Relaxed structures: P63/mmc BN(0001) on R-3m RbLaSe2(10-14)

15 cells of BN(0001) on 2 of RbLaSe2(10-14), with [25-70] along [1-210]; the film is strained by +4.9% and −2.1% in the plane and +0.8% along its normal. The learned potential PET-MAD placed the film on the substrate, for up to three pairs of terminations. DFT then relaxed up to 6 Å on each side of the interface, with the rest of the substrate held and the rest of the film rigid, and the same atoms of each slab alone.

The interface (90 B, 12 La, 90 N, 12 Rb and 24 Se atoms), relaxed in r2SCAN+rVV10:
228
Lattice="8.8856 0 0 0 9.4079 0 0 0 50.4" pbc="T T F"
Se 0 1.649 6.925
Se 4.443 1.649 6.925
Rb 2.224 8.343 7.004
Rb 6.667 8.343 7.004
La 2.22 3.541 7.306
La 6.662 3.541 7.306
Se 4.439 5.635 7.312
Se 8.882 5.635 7.312
Se 2.219 3.689 10.209
Se 6.662 3.689 10.209
Rb 4.442 1.017 10.311
Rb 8.884 1.017 10.311
La 4.44 5.773 10.301
La 8.883 5.773 10.301
Se 2.215 7.802 10.499
Se 6.657 7.802 10.499
Se 0 5.765 13.341
Se 4.443 5.765 13.341
Rb 2.221 3.114 13.535
Rb 6.664 3.114 13.535
La 2.221 7.818 13.535
La 6.664 7.818 13.535
Se 0 0.463 13.73
Se 4.443 0.463 13.73
Se 2.221 7.863 16.566
Se 6.664 7.863 16.566
La 0 0.508 16.761
La 4.443 0.508 16.761
Rb 0 5.212 16.761
Rb 4.443 5.212 16.761
Se 2.221 2.561 16.955
Se 6.664 2.561 16.955
Se 0.01 0.542 19.816
Se 4.452 0.542 19.812
La 2.232 2.568 20.012
La 6.676 2.567 20.012
Rb 2.232 7.321 19.972
Rb 6.676 7.321 19.973
Se 0.013 4.646 20.134
Se 4.456 4.645 20.135
Se 2.241 2.733 23.042
Se 6.684 2.73 23.039
La 0.022 4.815 23.053
La 4.463 4.81 23.054
Rb 4.47 0.04 23.346
Se 2.242 6.743 23.329
Se 6.684 6.741 23.332
Rb 0.021 0.04 23.381
N 1.553 0.401 26.726
B 2.936 0.843 26.734
N 8.066 1.036 26.713
B 0.569 1.465 26.731
N 5.698 1.657 26.74
B 7.08 2.098 26.717
N 3.329 2.289 26.737
B 4.713 2.717 26.722
N 0.962 2.912 26.738
B 2.346 3.35 26.726
N 7.474 3.546 26.743
B 8.859 3.967 26.739
N 5.105 4.172 26.7
B 6.494 4.609 26.746
N 2.739 4.798 26.739
B 4.119 5.232 26.746
N 0.366 5.42 26.693
B 1.755 5.86 26.718
B 8.262 6.482 26.733
N 4.513 6.677 26.744
B 5.902 7.107 26.748
N 8.659 7.933 26.728
B 7.672 8.991 26.743
N 3.92 9.189 26.726
B 5.308 0.209 26.756
N 6.884 6.051 26.8
N 2.144 7.304 26.79
B 3.523 7.734 26.75
B 1.162 8.356 26.75
N 6.29 8.56 26.756
N 5.335 0.317 30.03
B 1.581 0.51 30.03
N 2.966 0.943 30.029
B 8.098 1.138 30.028
N 0.597 1.572 30.027
B 5.727 1.767 30.03
N 7.113 2.198 30.028
B 3.357 2.393 30.029
N 4.742 2.827 30.027
B 0.989 3.022 30.025
N 2.372 3.452 30.027
B 7.505 3.647 30.027
N 0.004 4.079 30.024
B 5.137 4.275 30.026
N 6.52 4.705 30.029
B 2.766 4.899 30.024
N 4.15 5.332 30.026
B 0.397 5.527 30.03
N 1.781 5.958 30.028
B 6.912 6.154 30.029
N 8.297 6.586 30.028
B 4.543 6.782 30.03
N 5.927 7.214 30.031
B 2.174 7.408 30.03
N 3.559 7.843 30.03
B 8.69 8.037 30.031
N 1.19 8.469 30.03
B 6.321 8.664 30.031
N 7.706 9.097 30.03
B 3.951 9.292 30.033
B 5.314 0.216 33.288
N 1.56 0.411 33.287
B 2.944 0.844 33.288
N 8.076 1.038 33.287
B 0.575 1.471 33.288
N 5.706 1.666 33.287
B 7.091 2.098 33.288
N 3.337 2.293 33.287
B 4.721 2.725 33.288
N 0.967 2.92 33.287
B 2.352 3.352 33.288
N 7.483 3.547 33.287
B 8.868 3.98 33.288
N 5.114 4.175 33.287
B 6.498 4.607 33.288
N 2.744 4.802 33.287
B 4.129 5.234 33.288
N 0.375 5.429 33.287
B 1.76 5.861 33.288
N 6.891 6.056 33.287
B 8.276 6.488 33.288
N 4.521 6.683 33.287
B 5.906 7.116 33.288
N 2.152 7.31 33.287
B 3.537 7.743 33.288
N 8.668 7.938 33.287
B 1.167 8.37 33.288
N 6.299 8.565 33.287
B 7.683 8.997 33.288
N 3.929 9.192 33.287
N 5.31 0.225 36.549
B 1.557 0.419 36.548
N 2.941 0.852 36.549
B 8.073 1.047 36.548
N 0.571 1.479 36.549
B 5.703 1.674 36.548
N 7.088 2.106 36.549
B 3.334 2.301 36.548
N 4.718 2.733 36.549
B 0.964 2.928 36.548
N 2.349 3.361 36.549
B 7.48 3.555 36.548
N 8.865 3.988 36.549
B 5.111 4.183 36.548
N 6.495 4.615 36.549
B 2.741 4.81 36.548
N 4.126 5.242 36.549
B 0.372 5.437 36.548
N 1.756 5.87 36.549
B 6.888 6.064 36.548
N 8.272 6.497 36.549
B 4.519 6.691 36.548
N 5.903 7.124 36.549
B 2.149 7.319 36.548
N 3.533 7.751 36.549
B 8.665 7.946 36.548
N 1.164 8.378 36.549
B 6.296 8.573 36.548
N 7.68 9.005 36.549
B 3.926 9.2 36.548
B 5.316 0.184 39.931
N 1.562 0.379 39.93
B 2.947 0.811 39.931
N 8.078 1.006 39.93
B 0.577 1.438 39.931
N 5.708 1.633 39.93
B 7.093 2.065 39.931
N 3.339 2.261 39.93
B 4.724 2.693 39.931
N 0.97 2.888 39.93
B 2.354 3.32 39.931
N 7.486 3.515 39.93
B 8.87 3.947 39.931
N 5.116 4.142 39.93
B 6.501 4.574 39.931
N 2.747 4.769 39.93
B 4.131 5.201 39.931
N 0.377 5.397 39.93
B 1.762 5.828 39.931
N 6.893 6.024 39.93
B 8.278 6.456 39.931
N 4.524 6.651 39.93
B 5.909 7.083 39.931
N 2.154 7.278 39.93
B 3.539 7.71 39.931
N 8.67 7.905 39.93
B 1.17 8.337 39.931
N 6.301 8.533 39.93
B 7.686 8.964 39.931
N 3.931 9.16 39.93
N 5.333 0.241 43.296
B 1.579 0.436 43.297
N 2.963 0.868 43.296
B 8.095 1.063 43.297
N 0.594 1.495 43.296
B 5.726 1.69 43.297
N 7.11 2.122 43.296
B 3.356 2.317 43.297
N 4.74 2.75 43.296
B 0.987 2.945 43.297
N 2.371 3.377 43.296
B 7.503 3.572 43.297
N 0.001 4.004 43.296
B 5.133 4.199 43.297
N 6.517 4.631 43.296
B 2.764 4.826 43.297
N 4.148 5.258 43.296
B 0.394 5.454 43.297
N 1.778 5.886 43.296
B 6.91 6.081 43.297
N 8.294 6.513 43.296
B 4.541 6.708 43.297
N 5.925 7.14 43.296
B 2.171 7.335 43.297
N 3.555 7.767 43.296
B 8.688 7.962 43.297
N 1.186 8.394 43.296
B 6.318 8.589 43.297
N 7.702 9.021 43.296
B 3.949 9.217 43.297

The strained slab of P63/mmc BN(0001) alone (90 B and 90 N atoms), relaxed in r2SCAN+rVV10:
180
Lattice="8.8856 0 0 0 9.4079 0 0 0 30.24" pbc="T T F"
B 5.346 0.256 6.744
N 1.592 0.452 6.743
B 2.977 0.883 6.744
N 8.108 1.079 6.743
B 0.608 1.51 6.744
N 5.739 1.706 6.743
B 7.124 2.137 6.744
N 3.369 2.333 6.743
B 4.754 2.765 6.744
N 1 2.961 6.743
B 2.384 3.392 6.744
N 7.516 3.588 6.743
B 0.015 4.019 6.744
N 5.146 4.215 6.743
B 6.531 4.646 6.744
N 2.776 4.842 6.743
B 4.162 5.273 6.744
N 0.407 5.47 6.743
B 1.792 5.901 6.744
N 6.923 6.096 6.743
B 8.308 6.528 6.744
N 4.554 6.724 6.743
B 5.939 7.155 6.744
N 2.184 7.351 6.743
B 3.569 7.782 6.744
N 8.7 7.978 6.743
B 1.2 8.409 6.744
N 6.331 8.605 6.743
B 7.716 9.037 6.744
N 3.961 9.232 6.743
N 5.345 0.324 10.103
B 1.591 0.518 10.104
N 2.975 0.951 10.103
B 8.107 1.146 10.104
N 0.606 1.578 10.103
B 5.738 1.773 10.104
N 7.122 2.205 10.103
B 3.368 2.4 10.104
N 4.752 2.833 10.103
B 0.999 3.027 10.104
N 2.383 3.46 10.103
B 7.515 3.655 10.104
N 0.014 4.087 10.103
B 5.146 4.282 10.104
N 6.53 4.714 10.103
B 2.776 4.909 10.104
N 4.16 5.341 10.103
B 0.406 5.536 10.104
N 1.791 5.969 10.103
B 6.923 6.163 10.104
N 8.307 6.596 10.103
B 4.553 6.79 10.104
N 5.937 7.223 10.103
B 2.184 7.418 10.104
N 3.568 7.85 10.103
B 8.7 8.045 10.104
N 1.198 8.477 10.103
B 6.33 8.672 10.104
N 7.714 9.105 10.103
B 3.961 9.299 10.104
B 5.339 0.292 13.487
N 1.585 0.487 13.487
B 2.97 0.92 13.487
N 8.101 1.115 13.487
B 0.6 1.547 13.487
N 5.732 1.742 13.487
B 7.116 2.174 13.487
N 3.362 2.369 13.487
B 4.747 2.801 13.487
N 0.993 2.996 13.487
B 2.377 3.429 13.487
N 7.509 3.623 13.487
B 0.008 4.056 13.487
N 5.139 4.251 13.487
B 6.524 4.683 13.487
N 2.77 4.878 13.487
B 4.154 5.31 13.487
N 0.4 5.505 13.487
B 1.785 5.937 13.487
N 6.917 6.132 13.487
B 8.301 6.564 13.487
N 4.547 6.759 13.487
B 5.932 7.192 13.487
N 2.178 7.386 13.487
B 3.562 7.819 13.487
N 8.694 8.014 13.487
B 1.193 8.446 13.487
N 6.324 8.641 13.487
B 7.709 9.073 13.487
N 3.955 9.268 13.487
N 5.336 0.301 16.749
B 1.582 0.495 16.748
N 2.966 0.928 16.749
B 8.098 1.123 16.748
N 0.597 1.555 16.749
B 5.729 1.75 16.748
N 7.113 2.182 16.749
B 3.359 2.377 16.748
N 4.744 2.81 16.749
B 0.99 3.004 16.748
N 2.374 3.437 16.749
B 7.506 3.631 16.748
N 0.004 4.064 16.749
B 5.136 4.259 16.748
N 6.521 4.691 16.749
B 2.767 4.886 16.748
N 4.151 5.318 16.749
B 0.397 5.513 16.748
N 1.782 5.946 16.749
B 6.913 6.14 16.748
N 8.298 6.573 16.749
B 4.544 6.768 16.748
N 5.928 7.2 16.749
B 2.175 7.395 16.748
N 3.559 7.827 16.749
B 8.691 8.022 16.748
N 1.189 8.454 16.749
B 6.321 8.649 16.748
N 7.705 9.082 16.749
B 3.952 9.276 16.748
B 5.342 0.26 20.131
N 1.587 0.455 20.13
B 2.972 0.887 20.131
N 8.104 1.082 20.13
B 0.603 1.514 20.131
N 5.734 1.71 20.13
B 7.119 2.142 20.131
N 3.365 2.337 20.13
B 4.749 2.769 20.131
N 0.995 2.964 20.13
B 2.38 3.396 20.131
N 7.511 3.591 20.13
B 0.01 4.023 20.131
N 5.142 4.218 20.13
B 6.526 4.65 20.131
N 2.772 4.846 20.13
B 4.157 5.277 20.131
N 0.403 5.473 20.13
B 1.787 5.905 20.131
N 6.919 6.1 20.13
B 8.303 6.532 20.131
N 4.549 6.727 20.13
B 5.934 7.159 20.131
N 2.18 7.354 20.13
B 3.565 7.786 20.131
N 8.696 7.982 20.13
B 1.195 8.413 20.131
N 6.326 8.609 20.13
B 7.711 9.041 20.131
N 3.957 9.236 20.13
N 5.358 0.317 23.496
B 1.605 0.512 23.497
N 2.989 0.944 23.496
B 8.121 1.139 23.497
N 0.619 1.571 23.496
B 5.751 1.766 23.497
N 7.135 2.198 23.496
B 3.382 2.394 23.497
N 4.766 2.826 23.496
B 1.012 3.021 23.497
N 2.396 3.453 23.496
B 7.528 3.648 23.497
N 0.027 4.08 23.496
B 5.159 4.275 23.497
N 6.543 4.707 23.496
B 2.789 4.902 23.497
N 4.173 5.334 23.496
B 0.42 5.53 23.497
N 1.804 5.962 23.496
B 6.936 6.157 23.497
N 8.32 6.589 23.496
B 4.566 6.784 23.497
N 5.95 7.216 23.496
B 2.197 7.411 23.497
N 3.581 7.843 23.496
B 8.713 8.038 23.497
N 1.212 8.47 23.496
B 6.344 8.666 23.497
N 7.728 9.098 23.496
B 3.974 9.293 23.497
